Relaxed surfaces of CrZr2VN4 (Cm)

Miller indices refer to the conventional cell with roughly a = 20.1 Å, b = 3.2 Å, c = 5.4 Å, beta = 95.6°. A slab's termination, or an adsorbate's site, needn't be the most stable one. Unless it was free, the lattice is the bulk crystal's, which may come from another functional.

A (511) slab (10 Cr, 40 N, 10 V and 20 Zr atoms, net moment 28 μB), relaxed in r2SCAN with the first 16 atoms held:
80
Lattice="6.2399 0 0 3.1764 12.3913 0 0 0 23.979" pbc="T T F"
N 4.561 7.34 11.915
N 7.712 7.326 11.928
Zr 6.177 8.873 11.939
N 4.542 10.456 11.904
Zr 6.102 12.056 11.936
N 1.396 1.24 11.972
N 4.525 1.233 11.974
Zr 6.101 2.812 12.003
Zr 2.964 2.872 12.035
Cr 2.983 5.943 12.018
Cr 6.143 5.887 12.006
V 3.009 8.941 11.954
N 7.725 10.482 11.969
V 9.26 12.047 11.957
N 1.424 4.464 12.075
N 4.549 4.459 12.075
N 1.515 1.314 7.52
N 4.597 1.306 7.483
N 1.489 4.512 7.503
N 4.618 4.519 7.512
Zr 6.188 2.837 7.558
Zr 3.04 6.097 7.65
N 7.725 7.643 7.644
N 4.617 7.655 7.623
Cr 3.072 9.101 7.552
N 4.689 10.562 7.573
N 7.74 10.581 7.566
Zr 3.167 12.054 7.575
V 3.069 2.935 7.687
Zr 6.156 6.14 7.66
Cr 6.15 9.19 7.734
V 6.221 12.208 7.712
Zr 4.535 1.276 9.727
N 2.992 2.833 9.747
N 6.153 2.846 9.689
N 6.157 8.935 9.703
V 4.592 10.52 9.744
Zr 7.807 10.463 9.75
N 3.107 12.088 9.711
N 6.129 12.068 9.736
V 1.462 1.285 9.752
Zr 1.474 4.419 9.794
Zr 4.559 4.457 9.801
N 3.023 6.084 9.8
N 6.15 6.076 9.797
Cr 7.746 7.512 9.808
Cr 4.575 7.565 9.83
N 3.069 8.931 9.868
N 6.122 5.724 14.11
Zr 4.575 7.273 14.146
V 7.627 7.339 14.15
Zr 4.52 10.443 14.149
Zr 4.505 1.232 14.245
N 2.951 2.842 14.197
N 6.072 2.85 14.192
Cr 1.37 4.31 14.217
Cr 4.539 4.267 14.227
N 2.946 5.73 14.163
N 2.938 8.858 14.211
N 6.14 8.881 14.163
V 7.665 10.428 14.156
Zr 1.376 1.292 14.276
N 6.112 12 14.26
N 9.221 12.027 14.257
V 6.029 5.708 16.191
V 6.035 8.736 16.209
N 1.35 4.168 16.309
N 4.494 4.158 16.31
Zr 2.902 5.661 16.293
N 7.571 7.254 16.349
Zr 2.875 8.814 16.33
Cr 2.934 2.706 16.434
N 4.483 7.249 16.372
N 4.497 10.393 16.444
Zr 6.112 11.94 16.407
Zr 9.213 12.043 16.427
N 1.365 1.144 16.502
N 4.478 1.143 16.505
Cr 6.046 2.788 16.451
N 7.636 10.399 16.481

A (30-1) slab (10 Cr, 40 N, 10 V and 20 Zr atoms, net moment 27.4 μB), relaxed in r2SCAN with the first 16 atoms held:
80
Lattice="3.1679 0 0 0 24.5057 0 0 0 23.9802" pbc="T T F"
Zr 1.584 1.485 11.909
Cr 1.584 10.697 11.932
N 0 12.15 11.886
N 0 24.403 11.894
N 0 3.102 11.967
V 1.584 4.655 12.004
N 0 6.17 12.037
N 0 9.308 12.048
Zr 1.584 13.781 11.963
N 0 15.352 11.979
Zr 1.584 16.938 11.97
N 0 18.513 12.012
V 1.584 19.975 12.011
Cr 1.584 22.967 11.999
Zr 1.584 7.743 12.094
N 0 21.543 12.079
Cr 1.584 1.485 7.52
N 0 3.148 7.452
Zr 1.584 4.679 7.495
N 0 6.249 7.533
Cr 1.584 13.817 7.548
N 0 15.35 7.451
N 0 18.492 7.454
Zr 1.584 16.879 7.562
N 0 0.099 7.679
N 0 9.238 7.66
N 0 12.342 7.671
Zr 1.584 20.069 7.652
N 0 21.592 7.652
V 1.584 7.797 7.806
Zr 1.584 10.784 7.769
V 1.584 23.207 7.804
Cr 0 0.015 9.726
N 1.584 1.472 9.743
Zr 0 3.033 9.69
N 1.584 4.636 9.676
Zr 0 15.269 9.688
N 1.584 16.931 9.69
Zr 0 6.239 9.778
V 0 9.235 9.836
Cr 0 12.285 9.797
N 1.584 13.709 9.773
V 0 18.476 9.782
N 1.584 19.975 9.767
N 1.584 7.816 9.861
N 1.584 10.825 9.858
Zr 0 21.567 9.916
N 1.584 23.131 9.89
Zr 0 12.194 14.135
N 1.584 20.017 14.106
Cr 0 21.38 14.13
N 1.584 1.527 14.17
Zr 0 3.09 14.158
N 1.584 4.712 14.229
V 0 6.19 14.204
Cr 0 9.177 14.181
N 1.584 10.586 14.157
N 1.584 13.823 14.227
V 0 15.349 14.199
N 1.584 16.865 14.187
N 1.584 22.837 14.186
Zr 0 24.476 14.187
N 1.584 7.746 14.273
Zr 0 18.504 14.284
V 1.584 1.489 16.245
Cr 1.584 7.601 16.218
V 1.584 16.907 16.245
Zr 1.584 4.668 16.348
N 0 9.046 16.329
Zr 1.584 10.569 16.307
Zr 1.584 13.893 16.326
Zr 1.584 22.813 16.325
N 0 3.082 16.419
N 0 6.214 16.401
N 0 15.39 16.395
N 0 18.334 16.444
N 0 21.317 16.371
N 0 24.427 16.412
N 0 12.21 16.453
Cr 1.584 19.78 16.497

A (40-1) slab (6 Cr, 24 N, 6 V and 12 Zr atoms, net moment 16.8 μB), relaxed in r2SCAN with the first 19 atoms held:
48
Lattice="3.1679 0 0 1.584 13.98 0 0 0 26.3893" pbc="T T F"
N 3.168 0.465 11.2
Cr 1.584 1.883 11.345
N 3.168 3.318 11.466
Zr 1.584 4.884 11.73
N 3.168 6.472 12.041
V 1.584 7.999 12.321
N 3.168 9.491 12.591
Zr 1.584 11.035 12.894
N 3.168 12.589 13.095
Cr 1.584 13.978 13.197
N 1.584 1.441 13.381
Zr 3.168 3.039 13.713
N 1.584 4.589 13.975
Zr 3.168 6.156 14.215
N 1.584 7.705 14.503
V 3.168 9.149 14.732
N 1.584 10.687 15.045
Cr 3.168 12.105 15.189
N 1.584 13.541 15.311
Cr 1.584 5.968 7.508
N 3.168 7.27 7.521
Zr 1.584 8.818 7.9
N 3.168 10.337 8.18
V 1.584 11.779 8.691
N 3.168 13.222 8.764
Zr 3.168 0.72 9.118
N 1.584 2.289 9.267
Cr 3.168 3.722 9.434
N 1.584 5.164 9.516
Zr 3.168 6.762 9.797
N 1.584 8.365 10.04
Zr 3.168 9.918 10.398
N 1.584 11.469 10.714
V 3.168 12.871 10.915
Zr 1.584 1.12 15.574
N 3.168 2.71 15.918
V 1.584 4.171 16.123
N 3.168 5.732 16.404
Zr 1.584 7.404 16.79
N 3.168 8.895 16.878
Cr 1.584 10.266 16.932
N 3.168 11.647 17.269
Zr 1.584 13.136 17.451
N 1.584 0.729 17.872
Zr 3.168 2.389 18.004
N 1.584 3.786 18.283
V 3.168 5.409 18.348
N 1.584 6.356 18.662

A (20-1) slab (12 Cr, 48 N, 12 V and 24 Zr atoms, net moment 30.7 μB), relaxed in r2SCAN with the first 40 atoms held:
96
Lattice="6.3358 0 0 1.584 10.9213 0 0 0 29.7637" pbc="T T F"
Zr 3.168 0.862 11.833
Zr 6.336 0.862 11.833
N 3.168 10.17 12.085
N 6.336 10.17 12.085
Cr 1.584 8.756 12.421
Cr 4.752 8.756 12.421
N 3.168 7.419 12.814
N 6.336 7.419 12.814
Zr 1.584 5.894 13.173
Zr 4.752 5.894 13.173
N 3.168 4.342 13.433
N 6.336 4.342 13.433
V 1.584 2.851 13.705
V 4.752 2.851 13.705
N 3.168 1.323 13.981
N 6.336 1.323 13.981
Zr 3.168 10.648 14.249
Zr 6.336 10.648 14.249
N 1.584 9.09 14.553
N 4.752 9.09 14.553
Cr 3.168 7.704 14.945
Cr 6.336 7.704 14.945
N 1.584 6.325 15.309
N 4.752 6.325 15.309
V 3.168 4.776 15.557
V 6.336 4.776 15.557
N 1.584 3.343 15.852
N 4.752 3.343 15.852
Zr 3.168 1.792 16.127
Zr 6.336 1.792 16.127
N 1.584 0.24 16.454
N 4.752 0.24 16.454
Zr 1.584 9.619 16.754
Zr 4.752 9.619 16.754
N 3.168 8.007 17.006
N 6.336 8.007 17.006
Cr 1.584 6.592 17.342
Cr 4.752 6.592 17.342
N 3.168 5.255 17.735
N 6.336 5.255 17.735
Cr 1.58 10.715 7.777
N 3.069 9.353 8.003
N 6.429 9.351 8
Zr 4.75 8.131 8.299
Zr 1.581 7.864 8.395
N 3.238 6.395 8.559
N 6.261 6.388 8.569
N 3.177 3.501 8.98
N 6.328 3.514 9.047
V 1.592 4.983 8.992
V 4.741 5.143 8.967
Zr 1.604 1.986 9.238
Zr 4.739 2.008 9.231
N 6.334 0.36 9.626
N 3.169 0.459 9.675
Cr 3.184 9.892 10.023
Cr 6.316 9.896 10.023
N 1.582 8.431 10.406
N 4.751 8.484 10.361
V 3.181 6.897 10.682
V 6.321 6.893 10.684
N 1.584 5.507 10.976
N 4.751 5.503 10.976
Zr 3.164 3.946 11.221
Zr 6.34 3.946 11.222
N 4.754 2.387 11.448
N 1.583 2.385 11.451
Zr 1.584 3.75 18.044
Zr 4.751 3.752 18.077
N 3.175 2.16 18.324
N 6.329 2.159 18.321
V 1.582 0.676 18.61
V 4.755 0.669 18.62
N 1.587 10.114 18.941
N 4.75 10.108 18.934
Zr 3.158 8.494 19.178
Zr 6.346 8.495 19.176
N 1.584 6.908 19.595
N 4.752 6.971 19.571
Cr 3.107 5.465 19.908
Cr 6.397 5.465 19.908
N 1.584 4.088 20.152
V 3.134 2.542 20.32
V 6.365 2.53 20.318
N 4.752 4.082 20.262
N 1.584 1.2 20.76
N 4.752 1.186 20.762
Zr 1.58 10.582 20.988
Zr 4.758 10.626 20.973
N 3.145 9.029 21.44
N 6.36 9.029 21.44
Zr 4.752 7.521 21.642
Zr 1.584 7.258 21.693
N 3.269 5.981 21.964
N 6.235 5.981 21.964
Cr 4.752 4.78 22.062
